Relaxed structures: R-3m Bi(0001) on Fddd Sc2Se3(001)

7 cells of Bi(0001) on 3 of Sc2Se3(001), with [10-10] along [100]; the film is strained by +2.7% and −1.9% in the plane and −0.2% along its normal. The learned potential PET-MAD placed the film on the substrate, for up to three pairs of terminations. DFT then relaxed up to 6 Å on each side of the interface, with the rest of the substrate held and the rest of the film rigid, and the same atoms of each slab alone.

The interface (Bi42Sc48Se72), relaxed in r2SCAN+rVV10:
162
Lattice="-4.448 6.2713 0 -11.0391 -12.5427 0 0 0 48" pbc="T T F"
Se -11.19 -7.928 7.295
Se -13.143 -4.618 7.297
Se -6.498 -4.618 7.297
Se -8.993 -1.657 7.295
Se -2.348 -1.657 7.295
Se -4.301 1.654 7.297
Sc -11.069 -3.13 7.668
Sc -4.424 -3.13 7.668
Sc -2.227 3.141 7.668
Sc -9.943 -9.405 9.153
Sc -12.165 -6.266 9.163
Sc -5.52 -6.266 9.163
Sc -7.746 -3.133 9.153
Sc -3.323 0.005 9.163
Sc -5.549 3.138 9.153
Se -14.398 -7.787 9.306
Se -7.753 -7.787 9.306
Se -9.935 -4.75 9.303
Se -5.556 -1.516 9.306
Se -7.738 1.521 9.303
Se -1.093 1.521 9.303
Se -11.065 -7.876 11.113
Se -13.262 -4.666 11.113
Se -6.616 -4.666 11.113
Se -8.868 -1.605 11.113
Se -2.223 -1.605 11.113
Se -4.42 1.606 11.113
Sc -11.067 -3.135 11.206
Sc -4.422 -3.135 11.206
Sc -2.225 3.136 11.206
Se -12.154 -10.939 13.085
Sc -9.941 -9.407 13.061
Se -7.727 -7.875 13.085
Se -9.957 -4.668 13.085
Sc -7.744 -3.136 13.061
Se -5.53 -1.603 13.085
Se -7.76 1.603 13.085
Sc -5.546 3.136 13.061
Se -3.333 4.668 13.085
Sc -8.842 -6.271 14.944
Sc -6.645 0 14.944
Sc 0 0 14.944
Se -11.042 -7.855 14.972
Se -13.288 -4.688 14.972
Se -6.643 -4.688 14.972
Sc -11.066 -3.136 14.999
Sc -4.421 -3.136 14.999
Se -8.845 -1.583 14.972
Se -2.2 -1.583 14.972
Se -4.446 1.583 14.972
Sc -2.224 3.136 14.999
Se -12.118 -10.989 16.858
Sc -9.941 -9.407 16.882
Se -7.763 -7.825 16.858
Se -9.921 -4.718 16.858
Sc -7.744 -3.136 16.882
Se -5.566 -1.554 16.858
Se -7.724 1.554 16.858
Sc -5.546 3.136 16.882
Se -3.369 4.718 16.858
Se -11.02 -7.853 18.836
Sc -8.842 -6.271 18.812
Se -13.309 -4.689 18.836
Se -6.664 -4.689 18.836
Se -8.823 -1.582 18.836
Se -2.178 -1.582 18.836
Sc -6.645 0 18.812
Sc 0 0 18.812
Se -4.467 1.582 18.836
Sc -9.941 -9.407 20.75
Se -7.741 -7.824 20.722
Sc -12.165 -6.271 20.695
Sc -5.52 -6.271 20.695
Se -9.943 -4.719 20.722
Sc -7.744 -3.136 20.75
Se -5.544 -1.552 20.722
Sc -3.322 0 20.695
Se -7.746 1.552 20.722
Se -1.101 1.552 20.722
Sc -5.546 3.136 20.75
Se -3.347 4.719 20.722
Se -11.055 -7.804 22.609
Sc -8.842 -6.271 22.633
Se -13.274 -4.739 22.609
Se -6.629 -4.739 22.609
Se -8.858 -1.532 22.609
Se -2.213 -1.532 22.609
Sc -6.645 0 22.633
Sc 0 0 22.633
Se -4.432 1.532 22.609
Sc -12.164 -6.274 24.503
Sc -5.518 -6.267 24.52
Sc -3.325 -0.003 24.523
Se -1.145 1.554 24.544
Se -14.376 -7.794 24.552
Se -7.72 -7.798 24.563
Se -9.958 -4.743 24.56
Se -5.507 -1.558 24.563
Se -7.75 1.516 24.576
Se -13.301 -4.648 26.386
Sc -11.069 -3.134 26.439
Se -8.84 -1.619 26.42
Sc -11.061 -12.507 26.459
Se -11.084 -7.826 26.466
Sc -8.843 -6.275 26.507
Se -6.604 -4.718 26.491
Sc -4.387 -3.163 26.485
Se -2.202 -1.576 26.457
Sc -6.619 -0.039 26.488
Se -4.431 1.57 26.468
Sc -2.252 3.154 26.466
Sc -12.241 -6.196 28.145
Sc -9.922 -0.089 28.197
Sc -3.286 0.003 28.222
Se -14.343 -7.756 28.307
Se -7.647 -7.825 28.344
Se -10.068 -4.744 28.318
Se -5.401 -1.551 28.337
Se -1.18 1.576 28.32
Se -7.81 1.459 28.351
Bi -13.048 -4.479 30.891
Bi -9.221 -1.734 30.911
Bi -1.442 -0.894 30.897
Bi -5.429 0.993 30.878
Bi -12.682 -8.889 30.985
Bi -8.93 -6.231 31.03
Bi -5.212 -3.558 30.96
Bi -14.265 -6.776 32.522
Bi -10.474 -4.076 32.531
Bi -6.627 -1.344 32.514
Bi -7.013 3.046 32.527
Bi -10.077 -8.625 32.589
Bi -6.29 -5.936 32.604
Bi -2.856 1.259 32.555
Bi -11.31 -10.915 34.98
Bi -7.524 -8.23 34.985
Bi -11.652 -6.44 34.961
Bi -7.853 -3.748 34.971
Bi -4.058 -1.056 34.976
Bi -8.192 0.723 34.983
Bi -4.404 3.413 34.973
Bi -12.821 -8.79 36.574
Bi -9.032 -6.102 36.574
Bi -13.15 -4.31 36.574
Bi -5.242 -3.414 36.574
Bi -9.361 -1.623 36.574
Bi -1.453 -0.727 36.574
Bi -5.571 1.065 36.574
Bi -10.228 -8.431 39.118
Bi -14.347 -6.64 39.118
Bi -6.439 -5.744 39.118
Bi -10.557 -3.952 39.118
Bi -6.768 -1.264 39.118
Bi -2.978 1.424 39.118
Bi -7.097 3.215 39.118
Bi -11.404 -10.789 40.709
Bi -7.615 -8.101 40.709
Bi -11.733 -6.31 40.709
Bi -7.944 -3.622 40.709
Bi -4.155 -0.934 40.709
Bi -8.273 0.858 40.709
Bi -4.484 3.545 40.709

The strained slab of R-3m Bi(0001) alone (Bi42), relaxed in r2SCAN+rVV10:
42
Lattice="-4.448 6.2713 0 -11.0391 -12.5427 0 0 0 23.04" pbc="T T F"
Bi -12.731 -8.918 6.625
Bi -8.941 -6.231 6.624
Bi -13.059 -4.439 6.625
Bi -5.152 -3.543 6.624
Bi -9.27 -1.751 6.624
Bi -1.363 -0.855 6.625
Bi -5.481 0.936 6.624
Bi -10.114 -8.588 8.235
Bi -14.234 -6.796 8.236
Bi -6.325 -5.901 8.235
Bi -10.443 -4.108 8.235
Bi -6.654 -1.421 8.235
Bi -2.865 1.267 8.235
Bi -6.984 3.059 8.235
Bi -11.316 -10.927 10.704
Bi -7.527 -8.24 10.705
Bi -11.645 -6.448 10.705
Bi -7.856 -3.76 10.705
Bi -4.066 -1.073 10.705
Bi -8.185 0.719 10.705
Bi -4.396 3.407 10.704
Bi -12.819 -8.803 12.299
Bi -9.029 -6.116 12.299
Bi -13.148 -4.324 12.299
Bi -5.24 -3.428 12.299
Bi -9.359 -1.636 12.299
Bi -1.45 -0.74 12.299
Bi -5.569 1.052 12.299
Bi -10.226 -8.445 14.843
Bi -14.344 -6.653 14.843
Bi -6.436 -5.757 14.843
Bi -10.555 -3.965 14.843
Bi -6.766 -1.278 14.843
Bi -2.976 1.41 14.843
Bi -7.095 3.202 14.843
Bi -11.402 -10.802 16.434
Bi -7.612 -8.115 16.434
Bi -11.731 -6.323 16.434
Bi -7.942 -3.635 16.434
Bi -4.152 -0.948 16.434
Bi -8.271 0.844 16.434
Bi -4.482 3.532 16.434
